Relaxed structures from a DFT study of P on Si's site next to S on O's site in SiO2 (P3221)

They can include metastable forms, forms that only their symmetry keeps from distorting, and reference structures, such as a clean host or a free molecule. Many lattices were held, and may come from another functional. Learned potentials proposed many of the starting structures, and made any amorphous part.

A supercell with the defect (47 O, 1 P, 1 S and 23 Si atoms, charge +1), relaxed in r2SCAN:
72
Lattice="0 -8.5203 -5.416 0 8.5203 -5.416 9.8384 0 -5.416" pbc="T T T"
O 8.254 0.543 -13.718
O 8.759 3.075 -13.261
O 6.354 -1.225 -13.22
Si 9.836 -4.244 -12.721
Si 7.248 -0.047 -12.615
Si 9.688 4.244 -12.648
O 9.024 -2.871 -12.229
O 8.755 5.373 -11.983
O 6.347 1.071 -11.924
O 3.168 -0.588 -11.556
O 5.731 3.607 -11.571
O 8.207 -0.687 -11.382
P 8.839 -2.018 -10.956
Si 3.768 -1.933 -10.916
Si 6.239 2.268 -10.831
Si 8.705 6.504 -10.832
O 5.217 -1.599 -10.256
O 2.766 2.526 -10.198
O 7.69 2.542 -10.188
O 7.668 -6.153 -10.148
S 7.795 -3.157 -9.691
O 2.83 -2.45 -9.716
O 0.325 1.756 -9.655
O 5.224 1.799 -9.67
O 7.724 6.001 -9.651
Si 1.376 -2.258 -9.067
Si 8.708 -6.583 -8.994
Si 6.021 -2.195 -9.004
Si 3.762 2.018 -9.026
Si 8.697 2.06 -9.022
Si 6.265 6.201 -9.007
O 0.965 -3.707 -8.461
O 5.38 -3.521 -8.378
O 3.247 0.624 -8.401
O 5.771 4.807 -8.368
O 8.175 0.696 -8.338
O 1.416 -1.177 -7.865
O 6.304 -1.089 -7.896
O 3.819 3.126 -7.851
O 8.782 3.218 -7.883
O 3.727 -5.461 -7.804
Si 4.634 -4.295 -7.165
Si 2.345 -0.018 -7.225
Si 7.242 0.03 -7.2
Si 4.794 4.235 -7.207
O 1.326 -7.291 -6.617
O 3.898 5.444 -6.624
O 1.384 1.09 -6.549
O 6.246 1.108 -6.542
O 3.714 -3.227 -6.393
O 3.311 -0.643 -6.086
O 8.168 -0.637 -6.06
O 0.835 3.638 -6.113
O 0.755 -4.811 -6.006
O 5.685 3.603 -6.013
Si 1.301 -6.224 -5.405
Si 6.193 2.212 -5.367
Si 1.327 2.262 -5.434
Si 3.773 -1.997 -5.349
O 0.371 -1.723 -4.894
O 2.788 2.532 -4.811
O 0.332 6.744 -4.783
O 5.251 -1.797 -4.736
O 0.313 1.803 -4.255
O 5.208 1.753 -4.172
O 2.772 -2.375 -4.135
Si 1.29 -2.223 -3.573
Si 3.716 1.994 -3.608
O 3.13 0.597 -3.054
O 0.744 -3.617 -3.008
O 1.196 -1.071 -2.457
Si 2.207 0.047 -1.852

A supercell with the defect (47 O, 1 P, 1 S and 23 Si atoms, charge +1), relaxed in HSE06:
72
Lattice="0 -8.5203 -5.416 0 8.5203 -5.416 9.8384 0 -5.416" pbc="T T T"
O 8.257 0.551 -13.703
O 8.762 3.08 -13.268
O 6.353 -1.212 -13.232
Si 9.689 4.244 -12.651
Si 7.248 -0.046 -12.613
O 9.038 -2.878 -12.214
O 8.759 5.363 -11.972
O 6.351 1.067 -11.917
O 3.182 -0.6 -11.569
O 5.735 3.599 -11.579
O 8.192 -0.703 -11.385
P 8.829 -2.025 -10.95
Si 3.772 -1.938 -10.915
Si 6.233 2.264 -10.832
Si 8.704 6.499 -10.832
O 5.21 -1.598 -10.243
O 2.748 2.525 -10.181
O 7.674 2.542 -10.177
O 7.652 -6.157 -10.132
S 7.778 -3.174 -9.706
O 2.82 -2.448 -9.728
O 0.307 1.751 -9.665
O 5.208 1.8 -9.684
O 7.71 6.011 -9.663
Si 1.376 -2.254 -9.067
Si 8.702 -6.582 -8.99
Si 6.027 -2.191 -9.003
Si 3.759 2.025 -9.025
Si 8.695 2.071 -9.025
Si 6.259 6.208 -9.007
O 0.975 -3.695 -8.447
O 5.388 -3.506 -8.362
O 3.255 0.637 -8.387
O 5.784 4.817 -8.356
O 8.19 0.712 -8.328
O 1.424 -1.164 -7.878
O 6.333 -1.081 -7.911
O 3.831 3.139 -7.863
O 8.79 3.234 -7.897
O 3.742 -5.454 -7.817
Si 0.005 -4.243 -7.304
Si 4.642 -4.294 -7.166
Si 2.352 -0.017 -7.225
Si 7.261 0.031 -7.202
Si 4.807 4.235 -7.207
O 1.339 -7.304 -6.603
O 3.916 5.437 -6.613
O 1.394 1.082 -6.54
O 6.262 1.094 -6.535
O 3.721 -3.24 -6.384
O 3.312 -0.659 -6.097
O 8.186 -0.645 -6.072
O 0.843 3.629 -6.134
O 0.754 -4.828 -6.014
O 5.692 3.585 -6.024
Si 1.294 -6.233 -5.401
Si 6.19 2.2 -5.369
Si 1.325 2.262 -5.44
Si 3.764 -2.007 -5.349
O 0.345 -1.709 -4.874
O 2.775 2.536 -4.803
O 0.321 6.736 -4.772
O 5.232 -1.803 -4.724
O 0.299 1.814 -4.273
O 2.75 -2.378 -4.15
O 5.192 1.743 -4.189
Si 1.279 -2.215 -3.572
Si 3.712 1.997 -3.612
O 0.732 -3.603 -3.007
O 3.128 0.608 -3.049
O 1.206 -1.067 -2.457
Si 2.217 0.045 -1.849

A supercell with the defect (47 O, 1 P, 1 S and 23 Si atoms, charge +1), relaxed in PBEsol:
72
Lattice="0 -8.5203 -5.416 0 8.5203 -5.416 9.8384 0 -5.416" pbc="T T T"
O 8.257 0.521 -13.725
O 6.332 -1.237 -13.209
O 8.735 3.067 -13.245
Si 9.827 -4.244 -12.72
Si 7.237 -0.051 -12.613
Si 9.675 4.248 -12.649
O 9.012 -2.859 -12.244
O 8.734 5.396 -12.007
O 6.327 1.084 -11.941
O 5.728 3.632 -11.551
O 3.175 -0.562 -11.538
O 8.186 -0.679 -11.358
P 8.833 -2.021 -10.947
Si 3.779 -1.923 -10.913
Si 6.242 2.276 -10.83
Si 8.71 6.516 -10.831
O 5.247 -1.592 -10.272
O 7.686 -6.148 -10.165
O 2.786 2.542 -10.213
O 7.712 2.55 -10.208
S 7.815 -3.188 -9.676
O 2.855 -2.452 -9.695
O 0.346 1.749 -9.634
O 5.245 1.792 -9.65
O 7.743 5.992 -9.636
Si 1.382 -2.263 -9.065
Si 8.711 -6.591 -8.991
Si 6.037 -2.213 -9.01
Si 3.766 2.014 -9.026
Si 8.701 2.054 -9.022
Si 6.266 6.193 -9.012
O 0.964 -3.726 -8.475
O 5.384 -3.555 -8.405
O 3.242 0.605 -8.423
O 8.173 0.675 -8.356
O 5.767 4.785 -8.388
O 6.3 -1.115 -7.874
O 8.762 3.209 -7.867
O 3.712 -5.48 -7.785
O 1.399 -1.187 -7.847
O 3.802 3.113 -7.83
Si 4.627 -4.295 -7.169
Si 2.335 -0.012 -7.227
Si 7.236 0.029 -7.199
Si 4.788 4.237 -7.206
O 1.311 -7.28 -6.629
O 1.365 1.111 -6.569
O 6.226 1.121 -6.563
O 3.884 5.459 -6.641
O 3.696 -3.207 -6.423
O 3.307 -0.613 -6.069
O 0.824 3.665 -6.092
O 0.749 -4.792 -5.988
O 8.168 -0.607 -6.035
O 5.688 3.626 -5.996
Si 1.306 -6.217 -5.402
Si 3.774 -1.987 -5.355
Si 6.195 2.218 -5.369
Si 1.33 2.275 -5.434
O 0.381 -1.708 -4.899
O 5.268 -1.79 -4.759
O 2.807 2.549 -4.828
O 0.353 6.753 -4.801
O 5.224 1.741 -4.158
O 0.334 1.796 -4.235
O 2.787 -2.385 -4.125
Si 1.292 -2.229 -3.571
Si 3.718 1.987 -3.61
O 3.121 0.577 -3.076
O 0.743 -3.64 -3.026
O 1.184 -1.087 -2.434
Si 2.202 0.048 -1.85

A supercell with the defect (47 O, 1 P, 1 S and 23 Si atoms, charge +1), relaxed in RPBE:
72
Lattice="0 -8.5203 -5.416 0 8.5203 -5.416 9.8384 0 -5.416" pbc="T T T"
O 8.253 0.504 -13.747
O 6.311 -1.238 -13.203
O 8.74 3.051 -13.232
Si 9.805 -4.249 -12.716
Si 7.225 -0.043 -12.622
Si 9.68 4.244 -12.64
O 8.977 -2.857 -12.249
O 6.309 1.103 -11.966
O 8.725 5.397 -12.012
O 3.165 -0.546 -11.51
O 5.733 3.66 -11.535
O 8.189 -0.65 -11.352
P 8.834 -2.004 -10.946
Si 3.773 -1.92 -10.908
Si 6.247 2.286 -10.834
Si 8.71 6.521 -10.832
O 5.249 -1.581 -10.274
O 7.711 -6.137 -10.185
O 2.801 2.553 -10.228
O 7.73 2.553 -10.225
S 7.825 -3.157 -9.651
O 2.859 -2.474 -9.685
O 0.367 1.731 -9.627
O 5.261 1.788 -9.641
O 7.755 5.985 -9.625
Si 1.378 -2.27 -9.064
Si 8.722 -6.597 -8.995
Si 6.026 -2.212 -9.002
Si 3.771 2.012 -9.029
Si 8.701 2.038 -9.024
Si 6.266 6.191 -9.015
O 0.944 -3.739 -8.481
O 5.383 -3.576 -8.424
O 3.244 0.591 -8.438
O 8.16 0.644 -8.381
O 5.761 4.775 -8.399
O 8.739 3.189 -7.851
O 3.71 -5.495 -7.77
O 1.39 -1.193 -7.84
O 6.26 -1.124 -7.843
O 3.788 3.107 -7.821
Si 4.623 -4.294 -7.169
Si 2.331 -0.009 -7.231
Si 7.22 0.028 -7.2
Si 4.778 4.24 -7.206
O 3.865 5.469 -6.653
O 1.301 -7.269 -6.648
O 1.353 1.122 -6.584
O 6.216 1.14 -6.578
O 3.681 -3.191 -6.445
O 3.308 -0.591 -6.059
O 0.83 3.68 -6.066
O 0.74 -4.781 -5.978
O 8.163 -0.594 -6.028
O 5.687 3.648 -5.984
Si 1.31 -6.213 -5.407
Si 3.779 -1.979 -5.361
Si 6.206 2.231 -5.37
Si 1.337 2.274 -5.427
O 0.4 -1.703 -4.911
O 5.284 -1.781 -4.778
O 2.825 2.54 -4.829
O 0.363 6.765 -4.812
O 0.347 1.778 -4.221
O 2.806 -2.398 -4.119
O 5.252 1.735 -4.144
Si 1.304 -2.24 -3.57
Si 3.735 1.973 -3.604
O 3.145 0.552 -3.074
O 0.763 -3.659 -3.023
O 1.18 -1.095 -2.429
Si 2.202 0.047 -1.847
